Relaxed structures: SrPtNi4

In SrPtNi4, every Pt atom was replaced by Co, Pd or Au. Each began in the structure of SrPtNi4, and the atoms and the lattice relaxed within its symmetry.

SrPtNi4 (P-6m2), spin-polarized, relaxed in r2SCAN (VASP):
{"group": "P-6m2", "cell": {"a": 5.15, "c": 4.001}, "sites": [["Ni", "1e", "2/3", "1/3", 0], ["Ni", "3k", 0.5078, 0.0155, 0.5], ["Pt", "1c", "1/3", "2/3", 0], ["Sr", "1a", 0, 0, 0]]}

SrCoNi4 (P-6m2), spin-polarized, unstable to distortion according to a learned potential, relaxed in PBEsol (VASP):
{"group": "P-6m2", "cell": {"a": 4.998, "c": 3.855}, "sites": [["Co", "1c", "1/3", "2/3", 0], ["Ni", "1e", "2/3", "1/3", 0], ["Ni", "3k", 0.002, 0.501, 0.5], ["Sr", "1a", 0, 0, 0]]}

SrPdNi4 (P-6m2), spin-polarized, relaxed in PBEsol (VASP):
{"group": "P-6m2", "cell": {"a": 5.07, "c": 3.995}, "sites": [["Ni", "1e", "2/3", "1/3", 0], ["Ni", "3k", 0.5071, 0.0141, 0.5], ["Pd", "1c", "1/3", "2/3", 0], ["Sr", "1a", 0, 0, 0]]}

SrAuNi4 (P-6m2), spin-polarized, relaxed in PBEsol (VASP):
{"group": "P-6m2", "cell": {"a": 5.152, "c": 3.997}, "sites": [["Au", "1c", "1/3", "2/3", 0], ["Ni", "1e", "2/3", "1/3", 0], ["Ni", "3k", 0.5096, 0.0192, 0.5], ["Sr", "1a", 0, 0, 0]]}

SrCoNi4 (P-6m2), held on the lattice of SrPtNi4, spin-polarized, relaxed in r2SCAN (VASP):
{"group": "P-6m2", "cell": {"a": 5.15, "c": 4.001}, "sites": [["Co", "1c", "1/3", "2/3", 0], ["Ni", "1e", "2/3", "1/3", 0], ["Ni", "3k", 0.5002, 0.0003, 0.5], ["Sr", "1a", 0, 0, 0]]}

SrCoNi4 (P-6m2), held on the lattice of SrPtNi4, spin-polarized, relaxed in PBEsol (VASP):
{"group": "P-6m2", "cell": {"a": 5.101, "c": 3.96}, "sites": [["Co", "1c", "1/3", "2/3", 0], ["Ni", "1e", "2/3", "1/3", 0], ["Ni", "3k", 0.0026, 0.5013, 0.5], ["Sr", "1a", 0, 0, 0]]}
